Relaxed structures from a DFT study of interstitial N at the coincidence interface of B20 CoSi(001) with bcc Ta(110)

They can include metastable forms and reference structures, such as a clean host or a free molecule. Learned potentials proposed many of the starting structures, and made any amorphous part.

A periodic cell (Co72NSi72Ta60), relaxed in r2SCAN with the first 39 atoms held:
205
Lattice="8.7644 0 0 -4.3822 13.1466 0 -0.8282 -0.6811 22.8936" pbc="T T T"
Ta 6.814 1.23 19.333
Ta 3.39 11.872 19.344
Ta 4.036 1.223 19.433
Ta 3.067 3.836 19.439
Ta -1.591 9.248 19.395
Ta 0.177 3.867 19.543
Ta 2.211 6.533 19.49
Ta -0.606 6.578 19.518
Ta 4.35 9.303 19.473
Ta -2.513 11.923 19.539
Ta 1.364 9.167 19.638
Ta 0.454 11.748 19.551
Ta 1.081 1.313 19.651
Ta 6.048 3.891 19.733
Ta 5.11 6.6 19.804
Co 3.717 -0.098 21.542
Co -0.499 -0.012 21.451
Si -1.279 2.252 21.52
Si 2.817 10.682 21.502
Si -1.36 10.786 21.539
Si 2.891 2.192 21.569
Co 3.928 4.419 21.622
Co 3.657 8.494 21.63
Co -0.564 8.584 21.593
Co -0.596 4.449 21.699
Si 6.008 -0.083 21.807
Si -1.608 6.481 21.771
Si 2.978 6.429 21.852
Si -2.849 8.643 21.866
Si 1.578 -0.127 22.225
Co 5.139 2.089 22.169
Si 1.641 4.307 22.166
Co -3.723 10.828 22.197
Co 0.769 2.182 22.435
Si 5.997 4.259 22.443
Co 0.708 6.452 22.447
Si 1.542 8.58 22.363
Co 0.722 10.879 22.38
Co 5.092 6.525 22.614
Co 8.109 1.85 0.706
Co -0.678 10.576 0.743
Si -4.16 12.857 0.734
Co 3.763 1.867 0.765
Co 3.747 10.61 0.785
Si 0.237 12.843 0.822
Si 0.242 4.089 0.909
Si 4.657 4.055 0.858
Co 3.739 6.159 0.94
Si 0.209 8.455 0.901
Co -0.648 6.239 0.953
Si 4.612 8.47 0.975
Si 5.999 1.867 1.549
Si 1.602 1.882 1.618
Si -2.791 10.648 1.572
Si 1.586 10.659 1.63
Co -1.925 12.788 1.641
Co 6.846 4.005 1.744
Si 1.596 6.246 1.71
Co 2.494 12.791 1.682
Co 2.499 4.007 1.754
Si 5.982 6.256 1.778
Co -1.897 8.41 1.81
Co 2.455 8.4 1.757
Co 0.283 0.572 2.931
Co 4.67 0.575 2.946
Si -0.584 2.69 3.031
Si 3.809 2.695 3.045
Co 0.28 9.348 3.005
Co 4.665 9.353 3.026
Si -0.602 11.483 2.987
Si 3.796 11.493 3.002
Co 0.289 4.926 3.054
Co 4.67 4.912 3.051
Si -0.588 7.088 3.121
Si 3.782 7.077 3.104
Si 2.429 0.527 3.81
Si 6.814 0.532 3.815
Co 1.552 2.747 3.911
Co 5.94 2.745 3.914
Si 2.433 4.873 3.904
Si 6.814 4.868 3.912
Si -1.966 9.286 3.874
Si 2.412 9.282 3.859
Co -2.831 11.541 3.862
Co 1.542 11.538 3.868
Co 1.556 7.115 3.951
Co 5.927 7.115 3.966
Co -0.631 10.616 5.14
Co 3.736 10.618 5.135
Co -0.635 1.842 5.191
Co 3.742 1.838 5.188
Co -0.638 6.194 5.232
Co 3.746 6.196 5.236
Si 0.231 8.446 5.234
Si 4.609 8.452 5.231
Si -4.143 12.86 5.195
Si 0.242 12.868 5.197
Si 0.244 4.058 5.287
Si 4.619 4.053 5.293
Si -2.777 10.649 5.971
Si 1.601 10.654 5.995
Co -1.904 12.824 6.049
Co 2.478 12.809 6.05
Si 1.612 1.893 6.069
Si 5.988 1.89 6.06
Si 1.611 6.244 6.096
Si 5.986 6.244 6.113
Co -1.901 8.37 6.087
Co 2.481 8.395 6.078
Co 2.478 4.004 6.17
Co 6.86 4.019 6.157
Co 0.296 0.577 7.35
Co 0.306 9.315 7.324
Co 4.678 9.348 7.3
Si -0.57 11.499 7.325
Co 4.65 0.585 7.367
Co 0.295 4.942 7.436
Co 4.682 4.937 7.441
Si 3.778 11.463 7.376
Si -0.563 2.727 7.493
Si 3.771 2.69 7.544
Si -0.6 7.046 7.509
Si 3.828 7.115 7.481
Co -2.831 11.506 8.122
Si 2.455 0.506 8.249
Si 6.808 0.518 8.194
Si -1.954 9.24 8.153
Si 2.469 9.297 8.155
Co 1.548 11.56 8.176
Co 5.927 2.716 8.317
Si -1.933 4.888 8.326
Si 2.419 4.883 8.325
Co 1.566 7.112 8.293
Co 1.552 2.743 8.403
Co 5.943 7.151 8.362
Co -0.624 10.586 9.377
Si -4.143 12.75 9.549
Co -0.616 1.765 9.586
Co 3.778 6.221 9.599
Si 0.228 8.437 9.633
Co 3.773 10.548 9.577
Co 3.733 1.741 9.794
Si 4.621 4.018 9.77
Co -0.599 6.137 9.777
Si 0.231 12.757 9.887
Si 0.279 3.983 10.131
Si -2.747 10.519 10.108
Si 1.472 10.596 10.17
Co 2.39 8.508 10.271
Co -2.006 12.554 10.327
Co 2.523 12.673 10.344
Si 6.055 1.723 10.407
Si 4.628 8.456 10.367
Si 1.499 1.614 10.458
Co 6.754 3.943 10.459
Co 2.543 4.024 10.537
Si 5.945 6.23 10.466
Si 1.728 6.324 10.485
Co -1.846 8.495 10.454
Ta -0.517 10.471 12.22
Ta 0.086 -0.045 12.277
Ta 4.108 5.293 12.338
Ta 0.129 7.641 12.282
Ta -0.818 2.554 12.41
Ta 2.572 10.699 12.39
Ta 3.028 0.101 12.484
Ta 5.843 0.115 12.507
Ta 4.96 2.776 12.483
Ta -3.437 10.414 12.498
Ta 1.153 5.144 12.641
Ta -1.666 5.177 12.586
Ta 3.141 7.859 12.559
Ta 2.11 2.681 12.651
Ta -2.725 7.763 12.663
N 1.28 9.186 12.754
Ta 1.055 1.279 14.803
Ta 4.013 1.315 14.824
Ta 6.907 1.331 14.818
Ta -1.592 9.195 14.835
Ta 1.309 9.179 14.79
Ta -2.426 11.823 14.774
Ta 0.468 11.822 14.78
Ta 3.421 11.868 14.786
Ta 0.146 3.91 14.909
Ta 6.012 3.94 14.91
Ta 3.13 3.968 14.9
Ta 2.173 6.546 14.93
Ta 5.08 6.532 14.915
Ta -0.733 6.553 14.897
Ta 4.252 9.197 14.87
Ta 0.069 0.007 17.121
Ta 2.955 -0.042 17.12
Ta 5.85 -0.025 17.087
Ta -3.444 10.517 17.136
Ta -0.527 10.516 17.112
Ta -0.858 2.602 17.153
Ta 2.058 2.577 17.181
Ta 5.002 2.646 17.213
Ta 1.181 5.248 17.204
Ta -2.627 7.836 17.221
Ta 0.306 7.89 17.224
Ta 3.228 7.89 17.219
Ta 2.368 10.498 17.161
Ta -1.73 5.216 17.281
Ta 4.137 5.285 17.268

A periodic cell (Co72NSi72Ta60), relaxed in r2SCAN with the first 39 atoms held:
205
Lattice="8.7644 0 0 -4.3822 13.1466 0 -0.8282 -0.6811 22.8936" pbc="T T T"
Ta 6.814 1.23 19.333
Ta 3.39 11.872 19.344
Ta 4.036 1.223 19.433
Ta 3.067 3.836 19.439
Ta -1.591 9.248 19.395
Ta 0.177 3.867 19.543
Ta 2.211 6.533 19.49
Ta -0.606 6.578 19.518
Ta 4.35 9.303 19.473
Ta -2.513 11.923 19.539
Ta 1.364 9.167 19.638
Ta 0.454 11.748 19.551
Ta 1.081 1.313 19.651
Ta 6.048 3.891 19.733
Ta 5.11 6.6 19.804
Co 3.717 -0.098 21.542
Co -0.499 -0.012 21.451
Si -1.279 2.252 21.52
Si 2.817 10.682 21.502
Si -1.36 10.786 21.539
Si 2.891 2.192 21.569
Co 3.928 4.419 21.622
Co 3.657 8.494 21.63
Co -0.564 8.584 21.593
Co -0.596 4.449 21.699
Si 6.008 -0.083 21.807
Si -1.608 6.481 21.771
Si 2.978 6.429 21.852
Si -2.849 8.643 21.866
Si 1.578 -0.127 22.225
Co 5.139 2.089 22.169
Si 1.641 4.307 22.166
Co -3.723 10.828 22.197
Co 0.769 2.182 22.435
Si 5.997 4.259 22.443
Co 0.708 6.452 22.447
Si 1.542 8.58 22.363
Co 0.722 10.879 22.38
Co 5.092 6.525 22.614
Co 8.113 1.853 0.706
Co -0.675 10.579 0.744
Si -4.157 12.86 0.733
Co 3.768 1.869 0.764
Co 3.751 10.611 0.786
Si 0.241 12.846 0.822
Si 0.246 4.093 0.909
Si 4.661 4.059 0.857
Co 3.743 6.163 0.94
Si 0.213 8.459 0.901
Co -0.645 6.243 0.952
Si 4.616 8.474 0.975
Si 6.004 1.872 1.548
Si 1.607 1.887 1.617
Si -2.787 10.652 1.573
Si 1.592 10.663 1.63
Co -1.921 12.791 1.642
Co 6.851 4.011 1.744
Si 1.601 6.253 1.71
Co 2.499 12.794 1.683
Co 2.503 4.013 1.752
Si 5.988 6.263 1.779
Co -1.892 8.416 1.811
Co 2.46 8.406 1.758
Co 0.29 0.576 2.929
Co 4.677 0.58 2.944
Si -0.576 2.697 3.026
Si 3.817 2.703 3.04
Co 4.677 4.921 3.049
Co 0.288 9.354 3.006
Co 4.672 9.359 3.028
Si -0.595 11.489 2.986
Si 3.804 11.497 3.005
Co 0.296 4.934 3.052
Si -0.58 7.098 3.119
Si 3.791 7.087 3.104
Si 2.436 0.535 3.808
Si 6.823 0.539 3.813
Co 1.559 2.757 3.904
Co 5.949 2.755 3.909
Si 2.442 4.885 3.901
Si 6.823 4.88 3.908
Co 1.566 7.127 3.95
Si -1.96 9.294 3.876
Si 2.423 9.289 3.864
Co -2.824 11.547 3.865
Co 1.552 11.542 3.869
Co 5.936 7.128 3.967
Co -0.622 10.622 5.138
Co 3.753 10.623 5.145
Co -0.623 1.853 5.186
Co 3.751 1.853 5.18
Co -0.63 6.209 5.23
Co 3.758 6.211 5.236
Si 0.241 8.453 5.234
Si 4.621 8.464 5.243
Si -4.134 12.868 5.195
Si 0.252 12.877 5.186
Si 0.253 4.073 5.281
Si 4.635 4.072 5.286
Si 6.009 1.907 6.048
Si -2.769 10.661 5.984
Si 1.617 10.659 5.998
Co -1.893 12.834 6.044
Co 2.493 12.811 6.05
Si 1.617 1.913 6.059
Si 1.622 6.262 6.095
Si 6.001 6.261 6.115
Co -1.891 8.382 6.096
Co 2.495 8.405 6.09
Co 2.484 4.028 6.157
Co 6.875 4.04 6.153
Co 0.3 0.592 7.346
Co 4.682 0.596 7.34
Co 0.331 9.315 7.317
Co 4.689 9.355 7.327
Si -0.551 11.502 7.307
Co 0.303 4.967 7.422
Co 4.702 4.957 7.437
Si 3.793 11.471 7.394
Si -0.553 2.748 7.501
Si 3.8 2.724 7.485
Si -0.587 7.059 7.526
Si 3.84 7.125 7.484
Co -2.806 11.539 8.139
Si 2.456 0.538 8.206
Si 6.837 0.53 8.185
Si -1.944 9.257 8.159
Si 2.481 9.299 8.191
Co 1.563 11.548 8.189
Co 5.958 2.74 8.292
Si -1.902 4.91 8.338
Si 2.423 4.894 8.325
Co 1.584 7.126 8.305
Co 1.548 2.771 8.389
Co 5.958 7.174 8.388
Co -0.608 10.577 9.338
Si -4.106 12.783 9.547
Co -0.605 1.78 9.61
Co 3.747 1.816 9.61
Co 3.791 6.234 9.611
Si 0.258 8.449 9.645
Co 3.785 10.562 9.608
Si 4.625 4.035 9.742
Si 0.302 12.843 9.697
Co -0.582 6.149 9.864
Si -2.724 10.576 10.14
Si 4.676 8.469 10.232
Si 1.457 10.589 10.231
Si 0.275 3.969 10.273
Co 2.4 8.521 10.345
Co -1.902 12.628 10.304
Co 2.544 12.69 10.329
Si 6.031 1.719 10.404
Si 1.546 1.65 10.466
Co 6.732 3.939 10.456
Co 2.557 4.012 10.531
Si 5.941 6.222 10.469
Si 1.748 6.339 10.485
Co -1.794 8.539 10.475
N -0.356 12.488 11.455
Ta -0.599 10.555 12.188
Ta -0.037 -0.106 12.255
Ta 4.136 5.247 12.344
Ta 0.353 7.844 12.348
Ta -0.908 2.519 12.434
Ta 5.712 -0.03 12.481
Ta 4.889 2.725 12.482
Ta 3.257 7.789 12.523
Ta -3.518 10.348 12.505
Ta 2.453 10.462 12.479
Ta -1.657 5.171 12.576
Ta 1.113 5.251 12.646
Ta -2.623 7.759 12.633
Ta 2.724 0.202 12.723
Ta 2.011 2.776 12.686
Ta 0.992 1.289 14.842
Ta 6.855 1.298 14.807
Ta 1.34 9.15 14.778
Ta -1.549 9.187 14.821
Ta -2.505 11.776 14.83
Ta 0.429 11.765 14.822
Ta 3.353 11.815 14.776
Ta 3.983 1.319 14.883
Ta 0.122 3.933 14.905
Ta 5.998 3.927 14.89
Ta 3.121 3.98 14.92
Ta 5.115 6.526 14.894
Ta -0.7 6.579 14.871
Ta 2.2 6.568 14.917
Ta 4.258 9.174 14.852
Ta 0.041 -0.014 17.12
Ta 2.934 -0.045 17.147
Ta 5.833 -0.038 17.096
Ta -0.869 2.594 17.146
Ta -3.459 10.495 17.147
Ta -0.545 10.507 17.119
Ta 2.348 10.472 17.138
Ta 2.045 2.587 17.192
Ta 5 2.647 17.216
Ta 1.182 5.256 17.2
Ta -2.613 7.833 17.203
Ta 0.323 7.902 17.199
Ta 3.244 7.88 17.207
Ta -1.725 5.216 17.269
Ta 4.147 5.29 17.265

A slab (Co72NSi72Ta60, net moment 0.4 μB), relaxed in r2SCAN with the first 39 atoms held:
205
Lattice="8.7644 0 0 -4.3822 13.1466 0 0 0 33.8" pbc="T T F"
Ta 6.814 1.23 13.277
Ta -1.591 9.248 13.339
Ta 3.39 11.872 13.288
Ta 4.036 1.223 13.378
Ta 3.067 3.836 13.383
Ta 2.211 6.533 13.435
Ta 4.35 9.303 13.417
Ta 0.177 3.867 13.487
Ta -0.606 6.578 13.462
Ta 0.454 11.748 13.495
Ta -2.513 11.923 13.483
Ta 1.081 1.313 13.595
Ta 1.364 9.167 13.582
Ta 6.048 3.891 13.677
Ta 5.11 6.6 13.748
Si 2.817 10.682 15.446
Co 3.883 13.135 15.395
Si 2.891 2.192 15.513
Si 7.485 2.252 15.464
Co -0.564 8.584 15.537
Si -1.36 10.786 15.483
Co -0.665 13.049 15.486
Co -0.596 4.449 15.643
Co 3.928 4.419 15.566
Co 3.657 8.494 15.574
Si -1.608 6.481 15.715
Si 2.978 6.429 15.796
Si -2.849 8.643 15.81
Si 1.626 13.064 15.751
Co 5.139 2.089 16.113
Si 1.641 4.307 16.11
Co 5.041 10.828 16.141
Si -2.804 13.02 16.169
Si 1.542 8.58 16.307
Co 0.722 10.879 16.324
Co 0.769 2.182 16.38
Si 5.997 4.259 16.387
Co 0.708 6.452 16.391
Co 5.092 6.525 16.558
N 0.473 11.809 6.222
Ta 6.094 0.259 6.428
Ta -0.767 10.218 6.44
Ta 0.13 0.013 6.467
Ta 2.119 2.643 6.519
Ta -0.81 2.659 6.522
Ta 4.971 2.718 6.523
Ta 0.353 7.757 6.534
Ta 3.216 7.846 6.531
Ta 6.141 7.819 6.537
Ta 5.188 10.445 6.482
Ta 2.263 10.53 6.519
Ta -1.308 13.1 6.511
Ta -1.717 5.247 6.568
Ta 1.207 5.214 6.554
Ta 4.127 5.273 6.567
Ta 1.111 1.302 8.732
Ta -2.451 11.795 8.707
Ta 0.467 11.803 8.661
Ta 3.398 11.83 8.711
Ta 4.009 1.312 8.754
Ta 6.953 1.359 8.794
Ta 0.194 3.924 8.821
Ta 3.123 3.94 8.828
Ta 6.025 3.953 8.843
Ta 2.213 6.556 8.825
Ta 5.14 6.556 8.848
Ta -1.629 9.127 8.824
Ta 1.321 9.166 8.763
Ta 4.228 9.17 8.768
Ta -0.703 6.538 8.857
Ta 1.466 13.105 11.026
Ta 0.08 0.006 11.058
Ta -0.841 2.612 11.1
Ta 2.075 2.576 11.115
Ta 1.206 5.243 11.14
Ta -3.466 10.508 11.08
Ta -0.542 10.514 11.055
Ta 2.345 10.485 11.088
Ta -1.415 13.097 11.058
Ta 5.016 2.634 11.155
Ta -1.721 5.216 11.219
Ta 4.15 5.278 11.207
Ta 6.143 7.833 11.167
Ta 0.328 7.887 11.156
Ta 3.242 7.882 11.153
Co 7.272 1.153 17.548
Co 2.925 1.188 17.607
Co -1.519 9.894 17.591
Co 2.903 9.938 17.632
Si 3.778 12.17 17.578
Si -0.595 3.413 17.744
Si 3.826 3.376 17.693
Si -0.619 7.78 17.744
Si -0.611 12.159 17.661
Co 2.9 5.479 17.78
Co -1.491 5.571 17.795
Si 3.768 7.794 17.814
Si 5.158 1.19 18.397
Si 5.133 9.98 18.428
Si 0.764 1.193 18.46
Si 0.743 9.974 18.483
Co -2.761 12.104 18.497
Co 1.662 12.099 18.534
Co 1.665 3.324 18.594
Co 6.014 3.325 18.583
Si 0.757 5.584 18.553
Si 5.144 5.581 18.623
Co 1.617 7.734 18.612
Co 6.027 7.738 18.662
Co -0.544 13.03 19.794
Co 3.818 13.033 19.776
Si 2.972 2.007 19.886
Si 7.339 2.009 19.871
Co 3.827 4.237 19.881
Co -0.544 4.252 19.885
Si 2.943 6.411 19.946
Co -0.569 8.68 19.861
Co 3.835 8.68 19.879
Si -1.444 10.803 19.858
Si 2.959 10.806 19.879
Si -1.42 6.423 19.965
Co 0.711 2.058 20.744
Si 1.593 4.203 20.737
Si 5.977 4.198 20.741
Si -2.805 8.624 20.749
Si 1.574 8.613 20.73
Co 0.704 10.853 20.74
Co 5.095 10.861 20.746
Si -2.793 12.982 20.669
Si 1.587 12.988 20.679
Co 5.102 2.064 20.753
Co 0.715 6.462 20.801
Co 5.083 6.467 20.808
Co 2.904 1.145 22.028
Co 7.289 1.149 22.028
Co -1.478 9.943 22.04
Co 2.899 9.936 22.033
Si -0.6 3.383 22.104
Si 3.781 3.384 22.106
Co -1.482 5.534 22.068
Co 2.903 5.533 22.07
Si -0.608 7.793 22.111
Si 3.77 7.79 22.117
Si -0.606 12.168 22.072
Si 3.776 12.17 22.074
Si 0.768 1.202 22.893
Si 5.151 1.202 22.894
Si 0.766 5.588 22.925
Si 5.148 5.588 22.93
Si 0.761 9.983 22.901
Si 5.142 9.986 22.901
Co -2.747 12.12 22.947
Co 1.635 12.118 22.945
Co 1.634 3.344 22.969
Co 6.018 3.344 22.972
Co 1.631 7.743 22.975
Co 6.016 7.743 22.978
Co -0.546 4.275 24.247
Co 3.837 4.274 24.249
Co -0.547 8.67 24.244
Co 3.836 8.671 24.244
Co -0.547 13.044 24.226
Co 3.836 13.043 24.229
Si 2.947 2.03 24.304
Si 7.33 2.029 24.305
Si -1.437 6.421 24.32
Si 2.945 6.42 24.32
Si -1.439 10.807 24.305
Si 2.943 10.807 24.303
Co 0.699 2.058 25.129
Co 5.081 2.057 25.129
Si 1.581 4.212 25.129
Si 5.963 4.212 25.13
Co 0.698 6.444 25.142
Co 5.08 6.444 25.142
Si -2.805 8.602 25.129
Si 1.577 8.602 25.128
Co 0.697 10.831 25.128
Co 5.079 10.831 25.129
Si -2.803 12.98 25.114
Si 1.579 12.98 25.114
Co 2.94 1.127 26.405
Co 7.322 1.127 26.406
Co -1.442 5.511 26.419
Co 2.94 5.511 26.418
Co -1.444 9.899 26.41
Co 2.938 9.899 26.409
Si -0.57 3.361 26.674
Si 3.812 3.361 26.674
Si -0.573 7.751 26.678
Si 3.809 7.751 26.677
Si -0.571 12.131 26.671
Si 3.811 12.132 26.67
Co -2.765 12.072 27.244
Co 1.618 12.072 27.244
Si 0.798 1.13 27.291
Si 5.18 1.129 27.291
Co 1.618 3.302 27.25
Co 6 3.301 27.251
Si 0.798 5.512 27.301
Si 5.18 5.511 27.302
Co 1.615 7.69 27.253
Co 5.997 7.69 27.253
Si 0.796 9.9 27.294
Si 5.178 9.9 27.294

A slab (Co72NSi72Ta60, net moment 0.4 μB), relaxed in r2SCAN with the first 39 atoms held:
205
Lattice="8.7644 0 0 -4.3822 13.1466 0 0 0 33.8" pbc="T T F"
Ta 6.814 1.23 13.277
Ta -1.591 9.248 13.339
Ta 3.39 11.872 13.288
Ta 4.036 1.223 13.378
Ta 3.067 3.836 13.383
Ta 2.211 6.533 13.435
Ta 4.35 9.303 13.417
Ta 0.177 3.867 13.487
Ta -0.606 6.578 13.462
Ta 0.454 11.748 13.495
Ta -2.513 11.923 13.483
Ta 1.081 1.313 13.595
Ta 1.364 9.167 13.582
Ta 6.048 3.891 13.677
Ta 5.11 6.6 13.748
Si 2.817 10.682 15.446
Co 3.883 13.135 15.395
Si 2.891 2.192 15.513
Si 7.485 2.252 15.464
Co -0.564 8.584 15.537
Si -1.36 10.786 15.483
Co -0.665 13.049 15.486
Co -0.596 4.449 15.643
Co 3.928 4.419 15.566
Co 3.657 8.494 15.574
Si -1.608 6.481 15.715
Si 2.978 6.429 15.796
Si -2.849 8.643 15.81
Si 1.626 13.064 15.751
Co 5.139 2.089 16.113
Si 1.641 4.307 16.11
Co 5.041 10.828 16.141
Si -2.804 13.02 16.169
Si 1.542 8.58 16.307
Co 0.722 10.879 16.324
Co 0.769 2.182 16.38
Si 5.997 4.259 16.387
Co 0.708 6.452 16.391
Co 5.092 6.525 16.558
N 7.528 0.899 5.487
Ta 5.991 0.031 6.42
Ta -4.159 12.986 6.363
Ta -0.842 2.592 6.469
Ta 2.083 2.624 6.545
Ta 4.917 2.699 6.546
Ta 7.005 5.257 6.54
Ta 0.325 7.83 6.548
Ta -3.415 10.324 6.48
Ta -0.523 10.462 6.503
Ta 2.415 10.457 6.528
Ta -1.303 13.139 6.461
Ta 1.171 5.249 6.556
Ta 4.1 5.268 6.57
Ta -2.576 7.8 6.558
Ta 3.233 7.852 6.559
Ta 1.066 1.284 8.701
Ta 3.992 1.3 8.745
Ta -2.429 11.797 8.692
Ta 0.482 11.791 8.716
Ta 3.42 11.806 8.7
Ta 6.909 1.31 8.771
Ta 0.181 3.93 8.808
Ta 3.1 3.932 8.825
Ta 6.015 3.942 8.808
Ta -0.706 6.543 8.839
Ta 2.21 6.554 8.833
Ta -1.562 9.175 8.791
Ta 1.363 9.169 8.781
Ta 4.277 9.151 8.795
Ta 5.144 6.544 8.853
Ta 0.07 0.006 11.042
Ta 1.464 13.118 11.03
Ta -0.856 2.606 11.083
Ta 2.052 2.576 11.115
Ta 1.202 5.237 11.134
Ta -3.451 10.507 11.083
Ta -0.532 10.52 11.073
Ta 2.363 10.483 11.101
Ta -1.432 13.11 11.065
Ta 5.004 2.635 11.151
Ta -1.721 5.208 11.209
Ta 4.147 5.272 11.205
Ta 6.153 7.828 11.16
Ta 0.336 7.89 11.16
Ta 3.255 7.874 11.157
Co 7.272 1.153 17.547
Co 2.925 1.188 17.607
Co -1.519 9.893 17.591
Co 2.903 9.937 17.632
Si 3.777 12.169 17.578
Si -0.595 3.413 17.743
Si 3.826 3.376 17.693
Si -0.618 7.779 17.744
Si -0.61 12.158 17.661
Co 2.901 5.479 17.78
Co -1.491 5.571 17.795
Si 3.768 7.794 17.814
Si 5.158 1.189 18.397
Si 5.133 9.979 18.428
Si 0.764 1.192 18.46
Si 0.743 9.974 18.483
Co -2.761 12.103 18.496
Co 1.662 12.099 18.535
Co 1.665 3.324 18.594
Co 6.014 3.324 18.582
Si 0.757 5.583 18.553
Si 5.144 5.581 18.622
Co 1.617 7.734 18.612
Co 6.027 7.737 18.662
Co -0.544 13.029 19.794
Co 3.818 13.032 19.776
Si 2.972 2.007 19.886
Si 7.339 2.008 19.871
Co 3.827 4.236 19.881
Co -0.544 4.251 19.885
Si 2.943 6.41 19.946
Co -0.569 8.679 19.861
Co 3.835 8.68 19.879
Si -1.445 10.803 19.858
Si 2.958 10.806 19.879
Si -1.42 6.422 19.965
Co 0.711 2.057 20.744
Si 1.593 4.203 20.737
Si 5.977 4.197 20.741
Si -2.805 8.624 20.75
Si 1.574 8.612 20.73
Co 0.704 10.852 20.74
Co 5.095 10.86 20.746
Si -2.793 12.981 20.669
Si 1.587 12.987 20.679
Co 5.102 2.063 20.753
Co 0.715 6.462 20.801
Co 5.083 6.466 20.808
Co 2.904 1.144 22.028
Co 7.288 1.149 22.028
Co -1.478 9.942 22.04
Co 2.899 9.935 22.033
Si -0.6 3.382 22.104
Si 3.781 3.383 22.106
Co -1.482 5.533 22.068
Co 2.903 5.532 22.07
Si -0.608 7.793 22.111
Si 3.77 7.789 22.117
Si -0.606 12.166 22.072
Si 3.776 12.169 22.074
Si 0.768 1.2 22.893
Si 5.151 1.201 22.895
Si 0.766 5.587 22.925
Si 5.148 5.587 22.93
Si 0.761 9.982 22.901
Si 5.142 9.984 22.901
Co -2.747 12.118 22.948
Co 1.634 12.117 22.946
Co 1.634 3.343 22.969
Co 6.018 3.343 22.972
Co 1.631 7.742 22.975
Co 6.016 7.742 22.978
Co -0.546 4.274 24.247
Co 3.837 4.273 24.249
Co -0.547 8.669 24.245
Co 3.835 8.67 24.244
Co -0.547 13.042 24.226
Co 3.836 13.042 24.229
Si 2.947 2.029 24.304
Si 7.33 2.028 24.305
Si -1.437 6.419 24.32
Si 2.944 6.419 24.32
Si -1.439 10.806 24.305
Si 2.943 10.806 24.303
Co 0.699 2.057 25.129
Co 5.081 2.055 25.129
Si 1.581 4.211 25.129
Si 5.963 4.211 25.13
Co 0.698 6.443 25.142
Co 5.079 6.443 25.142
Si -2.805 8.601 25.13
Si 1.577 8.601 25.128
Co 0.697 10.83 25.128
Co 5.079 10.829 25.129
Si -2.803 12.979 25.114
Si 1.579 12.978 25.114
Co 2.94 1.125 26.406
Co 7.322 1.125 26.406
Co -1.442 5.51 26.419
Co 2.94 5.509 26.418
Co -1.444 9.897 26.41
Co 2.938 9.897 26.409
Si -0.57 3.36 26.674
Si 3.812 3.36 26.674
Si -0.573 7.75 26.678
Si 3.809 7.75 26.678
Si -0.571 12.13 26.671
Si 3.811 12.13 26.67
Co -2.765 12.07 27.244
Co 1.618 12.07 27.244
Si 0.798 1.129 27.291
Si 5.18 1.128 27.291
Co 1.618 3.3 27.251
Co 6 3.3 27.251
Si 0.798 5.511 27.302
Si 5.18 5.51 27.302
Co 1.615 7.689 27.253
Co 5.997 7.689 27.254
Si 0.796 9.899 27.294
Si 5.178 9.899 27.294
